Relaxed structures from a DFT study of an adlayer of CHC on Ir(111)

They can include metastable forms and reference structures, such as a clean host or a free molecule. Learned potentials proposed many of the starting structures, and made any amorphous part.

A slab (C6H3Ir96), relaxed in rev-vdW-DF2 with the first 64 atoms held:
105
Lattice="10.9144 0 0 -5.4572 9.4522 0 0 0 30" pbc="T T F"
Ir 1.364 0.788 6
Ir 4.093 0.788 6
Ir 6.822 0.788 6
Ir 9.55 0.788 6
Ir 0 3.151 6
Ir 2.729 3.151 6
Ir 5.457 3.151 6
Ir 8.186 3.151 6
Ir -1.364 5.514 6
Ir 1.364 5.514 6
Ir 4.093 5.514 6
Ir 6.822 5.514 6
Ir -2.729 7.877 6
Ir 0 7.877 6
Ir 2.729 7.877 6
Ir 5.457 7.877 6
Ir 0 0 8.228
Ir 2.729 0 8.228
Ir 5.457 0 8.228
Ir 8.186 0 8.228
Ir -1.364 2.363 8.228
Ir 1.364 2.363 8.228
Ir 4.093 2.363 8.228
Ir 6.822 2.363 8.228
Ir -2.729 4.726 8.228
Ir 0 4.726 8.228
Ir 2.729 4.726 8.228
Ir 5.457 4.726 8.228
Ir -4.093 7.089 8.228
Ir -1.364 7.089 8.228
Ir 1.364 7.089 8.228
Ir 4.093 7.089 8.228
Ir 0 1.575 10.456
Ir 2.729 1.575 10.456
Ir 5.457 1.575 10.456
Ir 8.186 1.575 10.456
Ir -1.364 3.938 10.456
Ir 1.364 3.938 10.456
Ir 4.093 3.938 10.456
Ir 6.822 3.938 10.456
Ir -2.729 6.301 10.456
Ir 0 6.301 10.456
Ir 2.729 6.301 10.456
Ir 5.457 6.301 10.456
Ir -4.093 8.665 10.456
Ir -1.364 8.665 10.456
Ir 1.364 8.665 10.456
Ir 4.093 8.665 10.456
Ir 1.364 0.788 12.684
Ir 4.093 0.788 12.684
Ir 6.822 0.788 12.684
Ir 9.55 0.788 12.684
Ir 0 3.151 12.684
Ir 2.729 3.151 12.684
Ir 5.457 3.151 12.684
Ir 8.186 3.151 12.684
Ir -1.364 5.514 12.684
Ir 1.364 5.514 12.684
Ir 4.093 5.514 12.684
Ir 6.822 5.514 12.684
Ir -2.729 7.877 12.684
Ir 0 7.877 12.684
Ir 2.729 7.877 12.684
Ir 5.457 7.877 12.684
Ir 0.009 0.007 14.896
Ir 2.723 0.007 14.885
Ir 5.446 0.004 14.886
Ir 8.181 0.008 14.903
Ir -1.351 2.379 14.901
Ir 1.381 2.372 14.916
Ir 4.087 2.374 14.918
Ir 6.821 2.38 14.896
Ir -2.727 4.733 14.904
Ir 0.001 4.731 14.88
Ir 2.729 4.718 14.908
Ir 5.454 4.731 14.883
Ir -1.365 7.101 14.909
Ir 1.354 7.082 14.904
Ir 4.092 7.081 14.886
Ir 6.817 7.09 14.924
Ir -2.739 6.321 17.048
Ir -0.027 1.568 17.064
Ir 5.525 1.565 17.053
Ir 8.207 1.572 17.075
Ir 2.706 6.356 17.057
Ir 1.378 8.666 17.074
Ir 4.074 8.682 17.076
Ir 2.765 1.609 17.18
Ir -1.376 3.93 17.176
Ir 1.437 3.895 17.176
Ir 4.084 3.949 17.175
Ir 6.895 3.887 17.177
Ir 5.428 6.344 17.197
Ir -0.003 6.355 17.189
Ir -4.184 8.634 17.169
Ir -1.313 8.681 17.193
C 0.272 4.6 18.498
C 5.749 4.601 18.507
C -2.984 9.3 18.486
C 3.608 0.518 18.827
C -0.884 5.243 18.82
C 4.582 5.221 18.832
H 4.102 0.814 19.748
H -1.4 5.518 19.737
H 4.064 5.501 19.746

A slab (C6H3Ir96), relaxed in rev-vdW-DF2 with the first 64 atoms held:
105
Lattice="10.9144 0 0 -5.4572 9.4522 0 0 0 30" pbc="T T F"
Ir 1.364 0.788 6
Ir 4.093 0.788 6
Ir 6.822 0.788 6
Ir 9.55 0.788 6
Ir 0 3.151 6
Ir 2.729 3.151 6
Ir 5.457 3.151 6
Ir 8.186 3.151 6
Ir -1.364 5.514 6
Ir 1.364 5.514 6
Ir 4.093 5.514 6
Ir 6.822 5.514 6
Ir -2.729 7.877 6
Ir 0 7.877 6
Ir 2.729 7.877 6
Ir 5.457 7.877 6
Ir 0 0 8.228
Ir 2.729 0 8.228
Ir 5.457 0 8.228
Ir 8.186 0 8.228
Ir -1.364 2.363 8.228
Ir 1.364 2.363 8.228
Ir 4.093 2.363 8.228
Ir 6.822 2.363 8.228
Ir -2.729 4.726 8.228
Ir 0 4.726 8.228
Ir 2.729 4.726 8.228
Ir 5.457 4.726 8.228
Ir -4.093 7.089 8.228
Ir -1.364 7.089 8.228
Ir 1.364 7.089 8.228
Ir 4.093 7.089 8.228
Ir 0 1.575 10.456
Ir 2.729 1.575 10.456
Ir 5.457 1.575 10.456
Ir 8.186 1.575 10.456
Ir -1.364 3.938 10.456
Ir 1.364 3.938 10.456
Ir 4.093 3.938 10.456
Ir 6.822 3.938 10.456
Ir -2.729 6.301 10.456
Ir 0 6.301 10.456
Ir 2.729 6.301 10.456
Ir 5.457 6.301 10.456
Ir -4.093 8.665 10.456
Ir -1.364 8.665 10.456
Ir 1.364 8.665 10.456
Ir 4.093 8.665 10.456
Ir 1.364 0.788 12.684
Ir 4.093 0.788 12.684
Ir 6.822 0.788 12.684
Ir 9.55 0.788 12.684
Ir 0 3.151 12.684
Ir 2.729 3.151 12.684
Ir 5.457 3.151 12.684
Ir 8.186 3.151 12.684
Ir -1.364 5.514 12.684
Ir 1.364 5.514 12.684
Ir 4.093 5.514 12.684
Ir 6.822 5.514 12.684
Ir -2.729 7.877 12.684
Ir 0 7.877 12.684
Ir 2.729 7.877 12.684
Ir 5.457 7.877 12.684
Ir 2.727 0 14.901
Ir 8.188 0.008 14.874
Ir 4.089 2.34 14.897
Ir 1.356 2.352 14.87
Ir 6.823 2.366 14.925
Ir 9.552 2.351 14.94
Ir -2.719 4.71 14.868
Ir -0.001 4.706 14.915
Ir 2.72 4.718 14.905
Ir 5.457 4.712 14.897
Ir -4.087 7.086 14.89
Ir -1.376 7.072 14.916
Ir 1.361 7.089 14.89
Ir 4.1 7.091 14.9
Ir 0.01 9.442 14.905
Ir 5.448 9.447 14.917
Ir 5.425 1.574 17.073
Ir 8.182 1.608 17.148
Ir 4.107 3.929 17.066
Ir 0.023 6.315 17.066
Ir 2.744 6.253 17.062
Ir 5.432 6.296 17.068
Ir -4.082 8.608 17.068
Ir -1.348 8.633 17.079
Ir 0.026 1.532 17.16
Ir 2.785 1.517 17.201
Ir -1.316 3.905 17.155
Ir 6.769 3.93 17.175
Ir 1.376 4.011 17.172
Ir -2.73 6.33 17.187
Ir 1.325 8.626 17.189
Ir 4.128 8.606 17.186
C 8.145 0.249 18.488
C 1.448 2.631 18.486
C -2.465 4.624 18.496
C 1.357 1.315 18.823
C 7.26 5.196 18.826
C 2.759 8.379 18.813
H 1.346 0.74 19.744
H 6.762 5.486 19.747
H 2.744 7.797 19.73

A slab (C6H3Ir96), relaxed in rev-vdW-DF2 with the first 64 atoms held:
105
Lattice="10.9144 0 0 -5.4572 9.4522 0 0 0 30" pbc="T T F"
Ir 1.364 0.788 6
Ir 4.093 0.788 6
Ir 6.822 0.788 6
Ir 9.55 0.788 6
Ir 0 3.151 6
Ir 2.729 3.151 6
Ir 5.457 3.151 6
Ir 8.186 3.151 6
Ir -1.364 5.514 6
Ir 1.364 5.514 6
Ir 4.093 5.514 6
Ir 6.822 5.514 6
Ir -2.729 7.877 6
Ir 0 7.877 6
Ir 2.729 7.877 6
Ir 5.457 7.877 6
Ir 0 0 8.228
Ir 2.729 0 8.228
Ir 5.457 0 8.228
Ir 8.186 0 8.228
Ir -1.364 2.363 8.228
Ir 1.364 2.363 8.228
Ir 4.093 2.363 8.228
Ir 6.822 2.363 8.228
Ir -2.729 4.726 8.228
Ir 0 4.726 8.228
Ir 2.729 4.726 8.228
Ir 5.457 4.726 8.228
Ir -4.093 7.089 8.228
Ir -1.364 7.089 8.228
Ir 1.364 7.089 8.228
Ir 4.093 7.089 8.228
Ir 0 1.575 10.456
Ir 2.729 1.575 10.456
Ir 5.457 1.575 10.456
Ir 8.186 1.575 10.456
Ir -1.364 3.938 10.456
Ir 1.364 3.938 10.456
Ir 4.093 3.938 10.456
Ir 6.822 3.938 10.456
Ir -2.729 6.301 10.456
Ir 0 6.301 10.456
Ir 2.729 6.301 10.456
Ir 5.457 6.301 10.456
Ir -4.093 8.665 10.456
Ir -1.364 8.665 10.456
Ir 1.364 8.665 10.456
Ir 4.093 8.665 10.456
Ir 1.364 0.788 12.684
Ir 4.093 0.788 12.684
Ir 6.822 0.788 12.684
Ir 9.55 0.788 12.684
Ir 0 3.151 12.684
Ir 2.729 3.151 12.684
Ir 5.457 3.151 12.684
Ir 8.186 3.151 12.684
Ir -1.364 5.514 12.684
Ir 1.364 5.514 12.684
Ir 4.093 5.514 12.684
Ir 6.822 5.514 12.684
Ir -2.729 7.877 12.684
Ir 0 7.877 12.684
Ir 2.729 7.877 12.684
Ir 5.457 7.877 12.684
Ir -1.352 2.357 14.91
Ir 1.363 2.354 14.918
Ir 4.092 2.359 14.889
Ir 6.835 2.356 14.894
Ir 0.003 4.694 14.917
Ir 2.726 4.717 14.884
Ir 5.459 4.7 14.92
Ir 8.186 4.717 14.882
Ir -1.364 7.06 14.901
Ir 1.367 7.064 14.894
Ir 4.101 7.071 14.915
Ir 6.822 7.076 14.906
Ir -2.739 9.432 14.898
Ir -0.001 9.438 14.902
Ir 2.744 9.437 14.898
Ir 5.457 9.446 14.883
Ir 5.465 6.248 17.048
Ir 2.781 1.504 17.056
Ir 5.472 1.525 17.075
Ir 8.16 1.511 17.06
Ir 0.006 6.308 17.064
Ir -1.347 8.637 17.076
Ir 1.366 8.645 17.075
Ir 0.014 1.603 17.158
Ir -1.33 3.886 17.184
Ir 1.355 3.885 17.178
Ir 4.139 3.857 17.204
Ir 6.801 3.866 17.191
Ir -2.701 6.342 17.163
Ir 2.716 6.35 17.164
Ir -4.049 8.616 17.196
Ir 4.068 8.617 17.186
C 0.003 0.263 18.503
C -2.75 4.984 18.494
C 2.752 4.991 18.489
C 2.731 3.67 18.821
C 8.22 3.664 18.822
C 5.466 8.387 18.814
H 2.709 3.089 19.739
H 8.229 3.081 19.74
H 5.46 7.797 19.727

A slab (C8H4Ir96), relaxed in rev-vdW-DF2 with the first 64 atoms held:
108
Lattice="10.9144 0 0 -5.4572 9.4522 0 0 0 30" pbc="T T F"
Ir 1.364 0.788 6
Ir 4.093 0.788 6
Ir 6.822 0.788 6
Ir 9.55 0.788 6
Ir 0 3.151 6
Ir 2.729 3.151 6
Ir 5.457 3.151 6
Ir 8.186 3.151 6
Ir -1.364 5.514 6
Ir 1.364 5.514 6
Ir 4.093 5.514 6
Ir 6.822 5.514 6
Ir -2.729 7.877 6
Ir 0 7.877 6
Ir 2.729 7.877 6
Ir 5.457 7.877 6
Ir 0 0 8.228
Ir 2.729 0 8.228
Ir 5.457 0 8.228
Ir 8.186 0 8.228
Ir -1.364 2.363 8.228
Ir 1.364 2.363 8.228
Ir 4.093 2.363 8.228
Ir 6.822 2.363 8.228
Ir -2.729 4.726 8.228
Ir 0 4.726 8.228
Ir 2.729 4.726 8.228
Ir 5.457 4.726 8.228
Ir -4.093 7.089 8.228
Ir -1.364 7.089 8.228
Ir 1.364 7.089 8.228
Ir 4.093 7.089 8.228
Ir 0 1.575 10.456
Ir 2.729 1.575 10.456
Ir 5.457 1.575 10.456
Ir 8.186 1.575 10.456
Ir -1.364 3.938 10.456
Ir 1.364 3.938 10.456
Ir 4.093 3.938 10.456
Ir 6.822 3.938 10.456
Ir -2.729 6.301 10.456
Ir 0 6.301 10.456
Ir 2.729 6.301 10.456
Ir 5.457 6.301 10.456
Ir -4.093 8.665 10.456
Ir -1.364 8.665 10.456
Ir 1.364 8.665 10.456
Ir 4.093 8.665 10.456
Ir 1.364 0.788 12.684
Ir 4.093 0.788 12.684
Ir 6.822 0.788 12.684
Ir 9.55 0.788 12.684
Ir 0 3.151 12.684
Ir 2.729 3.151 12.684
Ir 5.457 3.151 12.684
Ir 8.186 3.151 12.684
Ir -1.364 5.514 12.684
Ir 1.364 5.514 12.684
Ir 4.093 5.514 12.684
Ir 6.822 5.514 12.684
Ir -2.729 7.877 12.684
Ir 0 7.877 12.684
Ir 2.729 7.877 12.684
Ir 5.457 7.877 12.684
Ir 0.003 0.003 14.9
Ir 2.726 0.008 14.882
Ir 5.46 0.003 14.9
Ir 8.183 0.008 14.882
Ir -1.356 2.375 14.912
Ir 1.383 2.375 14.912
Ir 4.102 2.375 14.912
Ir 6.84 2.375 14.912
Ir -2.726 4.731 14.899
Ir 0.003 4.734 14.88
Ir 2.732 4.731 14.899
Ir 5.46 4.734 14.88
Ir -1.36 7.104 14.904
Ir 1.358 7.096 14.92
Ir 4.098 7.104 14.904
Ir 6.815 7.096 14.92
Ir 0.038 1.596 17.043
Ir 5.496 1.596 17.043
Ir -2.736 6.321 17.044
Ir 2.721 6.321 17.044
Ir 2.774 1.615 17.184
Ir 8.231 1.615 17.184
Ir 1.449 3.901 17.183
Ir 6.906 3.901 17.183
Ir -1.362 3.954 17.175
Ir 4.095 3.954 17.175
Ir -0.01 6.342 17.192
Ir 5.447 6.342 17.192
Ir -4.147 8.629 17.166
Ir 1.31 8.629 17.166
Ir -1.336 8.681 17.188
Ir 4.121 8.681 17.187
C 0.295 4.601 18.517
C 5.753 4.601 18.517
C -2.998 9.324 18.512
C 2.458 9.325 18.512
C 3.616 0.514 18.833
C 9.073 0.513 18.833
C -0.866 5.236 18.832
C 4.591 5.236 18.832
H 4.127 0.8 19.749
H 9.585 0.8 19.749
H -1.386 5.513 19.746
H 4.071 5.513 19.746

A slab (C8H4Ir96), relaxed in rev-vdW-DF2 with the first 64 atoms held:
108
Lattice="10.9144 0 0 -5.4572 9.4522 0 0 0 30" pbc="T T F"
Ir 1.364 0.788 6
Ir 4.093 0.788 6
Ir 6.822 0.788 6
Ir 9.55 0.788 6
Ir 0 3.151 6
Ir 2.729 3.151 6
Ir 5.457 3.151 6
Ir 8.186 3.151 6
Ir -1.364 5.514 6
Ir 1.364 5.514 6
Ir 4.093 5.514 6
Ir 6.822 5.514 6
Ir -2.729 7.877 6
Ir 0 7.877 6
Ir 2.729 7.877 6
Ir 5.457 7.877 6
Ir 0 0 8.228
Ir 2.729 0 8.228
Ir 5.457 0 8.228
Ir 8.186 0 8.228
Ir -1.364 2.363 8.228
Ir 1.364 2.363 8.228
Ir 4.093 2.363 8.228
Ir 6.822 2.363 8.228
Ir -2.729 4.726 8.228
Ir 0 4.726 8.228
Ir 2.729 4.726 8.228
Ir 5.457 4.726 8.228
Ir -4.093 7.089 8.228
Ir -1.364 7.089 8.228
Ir 1.364 7.089 8.228
Ir 4.093 7.089 8.228
Ir 0 1.575 10.456
Ir 2.729 1.575 10.456
Ir 5.457 1.575 10.456
Ir 8.186 1.575 10.456
Ir -1.364 3.938 10.456
Ir 1.364 3.938 10.456
Ir 4.093 3.938 10.456
Ir 6.822 3.938 10.456
Ir -2.729 6.301 10.456
Ir 0 6.301 10.456
Ir 2.729 6.301 10.456
Ir 5.457 6.301 10.456
Ir -4.093 8.665 10.456
Ir -1.364 8.665 10.456
Ir 1.364 8.665 10.456
Ir 4.093 8.665 10.456
Ir 1.364 0.788 12.684
Ir 4.093 0.788 12.684
Ir 6.822 0.788 12.684
Ir 9.55 0.788 12.684
Ir 0 3.151 12.684
Ir 2.729 3.151 12.684
Ir 5.457 3.151 12.684
Ir 8.186 3.151 12.684
Ir -1.364 5.514 12.684
Ir 1.364 5.514 12.684
Ir 4.093 5.514 12.684
Ir 6.822 5.514 12.684
Ir -2.729 7.877 12.684
Ir 0 7.877 12.684
Ir 2.729 7.877 12.684
Ir 5.457 7.877 12.684
Ir 1.368 2.343 14.908
Ir 4.096 2.346 14.899
Ir 6.825 2.343 14.908
Ir 9.553 2.346 14.899
Ir 0.002 4.691 14.916
Ir 2.728 4.713 14.88
Ir 5.459 4.691 14.917
Ir 8.185 4.713 14.88
Ir -1.361 7.069 14.908
Ir 1.368 7.072 14.899
Ir 4.097 7.069 14.908
Ir 6.825 7.072 14.899
Ir -2.726 9.417 14.917
Ir -0.001 9.439 14.88
Ir 2.731 9.417 14.916
Ir 5.456 9.439 14.88
Ir 2.741 1.518 17.044
Ir 8.198 1.518 17.044
Ir 0.012 6.244 17.044
Ir 5.469 6.244 17.044
Ir 0.011 1.595 17.156
Ir 5.469 1.595 17.156
Ir -1.331 3.878 17.195
Ir 1.351 3.875 17.182
Ir 4.127 3.878 17.196
Ir 6.808 3.875 17.183
Ir -2.717 6.322 17.156
Ir 2.74 6.321 17.156
Ir -4.059 8.604 17.196
Ir -1.377 8.601 17.183
Ir 1.398 8.604 17.195
Ir 4.08 8.601 17.183
C 0.003 0.26 18.509
C 5.458 0.26 18.509
C -2.727 4.986 18.509
C 2.732 4.987 18.509
C 2.736 3.662 18.826
C 8.194 3.662 18.826
C 0.008 8.388 18.826
C 5.465 8.388 18.826
H 2.728 3.073 19.74
H 8.187 3.073 19.74
H 0.002 7.799 19.74
H 5.457 7.799 19.74

A slab (C10H5Ir96), relaxed in rev-vdW-DF2 with the first 64 atoms held:
111
Lattice="10.9144 0 0 -5.4572 9.4522 0 0 0 30" pbc="T T F"
Ir 1.364 0.788 6
Ir 4.093 0.788 6
Ir 6.822 0.788 6
Ir 9.55 0.788 6
Ir 0 3.151 6
Ir 2.729 3.151 6
Ir 5.457 3.151 6
Ir 8.186 3.151 6
Ir -1.364 5.514 6
Ir 1.364 5.514 6
Ir 4.093 5.514 6
Ir 6.822 5.514 6
Ir -2.729 7.877 6
Ir 0 7.877 6
Ir 2.729 7.877 6
Ir 5.457 7.877 6
Ir 0 0 8.228
Ir 2.729 0 8.228
Ir 5.457 0 8.228
Ir 8.186 0 8.228
Ir -1.364 2.363 8.228
Ir 1.364 2.363 8.228
Ir 4.093 2.363 8.228
Ir 6.822 2.363 8.228
Ir -2.729 4.726 8.228
Ir 0 4.726 8.228
Ir 2.729 4.726 8.228
Ir 5.457 4.726 8.228
Ir -4.093 7.089 8.228
Ir -1.364 7.089 8.228
Ir 1.364 7.089 8.228
Ir 4.093 7.089 8.228
Ir 0 1.575 10.456
Ir 2.729 1.575 10.456
Ir 5.457 1.575 10.456
Ir 8.186 1.575 10.456
Ir -1.364 3.938 10.456
Ir 1.364 3.938 10.456
Ir 4.093 3.938 10.456
Ir 6.822 3.938 10.456
Ir -2.729 6.301 10.456
Ir 0 6.301 10.456
Ir 2.729 6.301 10.456
Ir 5.457 6.301 10.456
Ir -4.093 8.665 10.456
Ir -1.364 8.665 10.456
Ir 1.364 8.665 10.456
Ir 4.093 8.665 10.456
Ir 1.364 0.788 12.684
Ir 4.093 0.788 12.684
Ir 6.822 0.788 12.684
Ir 9.55 0.788 12.684
Ir 0 3.151 12.684
Ir 2.729 3.151 12.684
Ir 5.457 3.151 12.684
Ir 8.186 3.151 12.684
Ir -1.364 5.514 12.684
Ir 1.364 5.514 12.684
Ir 4.093 5.514 12.684
Ir 6.822 5.514 12.684
Ir -2.729 7.877 12.684
Ir 0 7.877 12.684
Ir 2.729 7.877 12.684
Ir 5.457 7.877 12.684
Ir 0.017 0.003 14.876
Ir 2.745 0.014 14.879
Ir 5.445 0.011 14.864
Ir -1.349 2.38 14.915
Ir 1.379 2.362 14.882
Ir 4.086 2.353 14.884
Ir 6.822 2.381 14.903
Ir -2.722 4.725 14.947
Ir -0.016 4.73 14.935
Ir 2.723 4.722 14.915
Ir 5.473 4.715 14.902
Ir -4.078 7.076 14.909
Ir -1.379 7.076 14.917
Ir 1.354 7.083 14.867
Ir 4.093 7.074 14.873
Ir 2.71 9.445 14.891
Ir -1.354 8.689 17.046
Ir 4.123 8.681 17.047
Ir -0.025 1.512 17.106
Ir 5.511 1.531 17.097
Ir 8.192 1.482 17.066
Ir 1.371 3.964 17.085
Ir 4.111 3.977 17.083
Ir 5.428 6.325 17.065
Ir -4.154 8.642 17.084
Ir 2.811 6.264 17.155
Ir 0.014 6.359 17.152
Ir 1.365 8.699 17.194
Ir -1.307 3.855 17.426
Ir 6.786 3.851 17.422
Ir -2.743 6.428 17.465
Ir 2.743 1.576 18.19
C 1.71 6.982 18.53
C 1.024 2.447 18.593
C 4.464 2.462 18.575
C -2.695 4.943 18.647
C -2.637 9.107 18.56
C 0.276 3.616 18.849
C 5.203 3.636 18.845
C 0.526 7.548 18.858
C -3.287 7.895 18.869
C 8.185 3.633 19.002
H 0.287 4.229 19.757
H 5.178 4.249 19.752
H -3.837 7.642 19.78
H -0.002 7.844 19.76
H 8.19 3.021 19.9

A slab (C10H5Ir96), relaxed in rev-vdW-DF2 with the first 64 atoms held:
111
Lattice="10.9144 0 0 -5.4572 9.4522 0 0 0 30" pbc="T T F"
Ir 1.364 0.788 6
Ir 4.093 0.788 6
Ir 6.822 0.788 6
Ir 9.55 0.788 6
Ir 0 3.151 6
Ir 2.729 3.151 6
Ir 5.457 3.151 6
Ir 8.186 3.151 6
Ir -1.364 5.514 6
Ir 1.364 5.514 6
Ir 4.093 5.514 6
Ir 6.822 5.514 6
Ir -2.729 7.877 6
Ir 0 7.877 6
Ir 2.729 7.877 6
Ir 5.457 7.877 6
Ir 0 0 8.228
Ir 2.729 0 8.228
Ir 5.457 0 8.228
Ir 8.186 0 8.228
Ir -1.364 2.363 8.228
Ir 1.364 2.363 8.228
Ir 4.093 2.363 8.228
Ir 6.822 2.363 8.228
Ir -2.729 4.726 8.228
Ir 0 4.726 8.228
Ir 2.729 4.726 8.228
Ir 5.457 4.726 8.228
Ir -4.093 7.089 8.228
Ir -1.364 7.089 8.228
Ir 1.364 7.089 8.228
Ir 4.093 7.089 8.228
Ir 0 1.575 10.456
Ir 2.729 1.575 10.456
Ir 5.457 1.575 10.456
Ir 8.186 1.575 10.456
Ir -1.364 3.938 10.456
Ir 1.364 3.938 10.456
Ir 4.093 3.938 10.456
Ir 6.822 3.938 10.456
Ir -2.729 6.301 10.456
Ir 0 6.301 10.456
Ir 2.729 6.301 10.456
Ir 5.457 6.301 10.456
Ir -4.093 8.665 10.456
Ir -1.364 8.665 10.456
Ir 1.364 8.665 10.456
Ir 4.093 8.665 10.456
Ir 1.364 0.788 12.684
Ir 4.093 0.788 12.684
Ir 6.822 0.788 12.684
Ir 9.55 0.788 12.684
Ir 0 3.151 12.684
Ir 2.729 3.151 12.684
Ir 5.457 3.151 12.684
Ir 8.186 3.151 12.684
Ir -1.364 5.514 12.684
Ir 1.364 5.514 12.684
Ir 4.093 5.514 12.684
Ir 6.822 5.514 12.684
Ir -2.729 7.877 12.684
Ir 0 7.877 12.684
Ir 2.729 7.877 12.684
Ir 5.457 7.877 12.684
Ir 2.727 0.009 14.887
Ir 8.184 0.001 14.861
Ir 1.368 2.343 14.882
Ir 4.091 2.335 14.88
Ir -1.361 2.371 14.927
Ir 6.818 2.367 14.926
Ir -0.016 4.707 14.911
Ir 2.725 4.705 14.901
Ir 5.467 4.711 14.913
Ir 8.187 4.712 14.944
Ir -4.068 7.071 14.906
Ir -1.377 7.074 14.905
Ir 1.361 7.084 14.874
Ir 4.104 7.087 14.877
Ir -5.448 9.448 14.878
Ir -0.005 9.44 14.89
Ir 2.744 6.259 17.047
Ir 0.014 1.534 17.079
Ir 5.467 1.522 17.088
Ir 8.193 1.541 17.121
Ir 1.369 3.991 17.1
Ir 4.092 3.987 17.1
Ir 0.054 6.314 17.062
Ir 5.45 6.328 17.072
Ir -4.143 8.641 17.087
Ir -1.297 8.643 17.077
Ir 1.346 8.61 17.165
Ir 4.148 8.621 17.17
Ir -1.315 3.863 17.442
Ir 6.775 3.863 17.416
Ir -2.708 6.438 17.467
Ir 2.722 1.578 18.188
C 8.196 0.199 18.495
C 4.439 2.448 18.59
C 1.01 2.471 18.584
C -2.825 9.105 18.555
C -2.803 4.984 18.663
C 5.196 3.613 18.848
C 2.745 8.327 18.807
C 0.26 3.637 18.86
C -2.143 7.91 18.861
C 8.194 3.683 19.021
H 2.755 7.742 19.722
H 0.278 4.239 19.776
H 5.209 4.21 19.767
H -1.601 7.658 19.777
H 8.178 3.061 19.911

A slab (C10H5Ir96), relaxed in rev-vdW-DF2 with the first 64 atoms held:
111
Lattice="10.9144 0 0 -5.4572 9.4522 0 0 0 30" pbc="T T F"
Ir 1.364 0.788 6
Ir 4.093 0.788 6
Ir 6.822 0.788 6
Ir 9.55 0.788 6
Ir 0 3.151 6
Ir 2.729 3.151 6
Ir 5.457 3.151 6
Ir 8.186 3.151 6
Ir -1.364 5.514 6
Ir 1.364 5.514 6
Ir 4.093 5.514 6
Ir 6.822 5.514 6
Ir -2.729 7.877 6
Ir 0 7.877 6
Ir 2.729 7.877 6
Ir 5.457 7.877 6
Ir 0 0 8.228
Ir 2.729 0 8.228
Ir 5.457 0 8.228
Ir 8.186 0 8.228
Ir -1.364 2.363 8.228
Ir 1.364 2.363 8.228
Ir 4.093 2.363 8.228
Ir 6.822 2.363 8.228
Ir -2.729 4.726 8.228
Ir 0 4.726 8.228
Ir 2.729 4.726 8.228
Ir 5.457 4.726 8.228
Ir -4.093 7.089 8.228
Ir -1.364 7.089 8.228
Ir 1.364 7.089 8.228
Ir 4.093 7.089 8.228
Ir 0 1.575 10.456
Ir 2.729 1.575 10.456
Ir 5.457 1.575 10.456
Ir 8.186 1.575 10.456
Ir -1.364 3.938 10.456
Ir 1.364 3.938 10.456
Ir 4.093 3.938 10.456
Ir 6.822 3.938 10.456
Ir -2.729 6.301 10.456
Ir 0 6.301 10.456
Ir 2.729 6.301 10.456
Ir 5.457 6.301 10.456
Ir -4.093 8.665 10.456
Ir -1.364 8.665 10.456
Ir 1.364 8.665 10.456
Ir 4.093 8.665 10.456
Ir 1.364 0.788 12.684
Ir 4.093 0.788 12.684
Ir 6.822 0.788 12.684
Ir 9.55 0.788 12.684
Ir 0 3.151 12.684
Ir 2.729 3.151 12.684
Ir 5.457 3.151 12.684
Ir 8.186 3.151 12.684
Ir -1.364 5.514 12.684
Ir 1.364 5.514 12.684
Ir 4.093 5.514 12.684
Ir 6.822 5.514 12.684
Ir -2.729 7.877 12.684
Ir 0 7.877 12.684
Ir 2.729 7.877 12.684
Ir 5.457 7.877 12.684
Ir 1.377 2.367 14.863
Ir 4.098 2.369 14.871
Ir 6.811 2.361 14.921
Ir 9.549 2.361 14.885
Ir -0.015 4.695 14.918
Ir 2.734 4.732 14.891
Ir 5.457 4.744 14.942
Ir 8.179 4.703 14.888
Ir -4.086 7.078 14.914
Ir -1.368 7.056 14.906
Ir 1.363 7.087 14.873
Ir 4.103 7.093 14.915
Ir -2.724 9.434 14.898
Ir 0.002 9.449 14.896
Ir 2.736 9.436 14.936
Ir 5.457 9.443 14.886
Ir 1.391 3.881 17.031
Ir -1.379 8.601 17.035
Ir 0.124 1.538 17.073
Ir 8.106 1.515 17.085
Ir 6.746 3.909 17.14
Ir 2.679 6.241 17.14
Ir 2.73 1.512 17.176
Ir 5.441 1.538 17.17
Ir 4.079 3.996 17.164
Ir -2.652 6.242 17.174
Ir 0.021 6.254 17.154
Ir 5.372 6.311 17.177
Ir -3.976 8.647 17.154
Ir 1.325 8.693 17.163
Ir -1.301 3.851 17.477
Ir 4.052 8.725 17.473
C 9.685 2.022 18.41
C 4.027 2.674 18.528
C 7.767 4.578 18.588
C 1.248 7.428 18.577
C 5.845 7.972 18.559
C 4.117 1.354 18.835
C 1.398 6.102 18.83
C 9.01 0.858 18.852
C -2.022 5.242 18.951
C 4.728 7.325 18.955
H 4.113 0.75 19.738
H 1.386 5.463 19.71
H 8.528 0.647 19.809
H -1.571 5.589 19.877
H 4.272 6.97 19.875
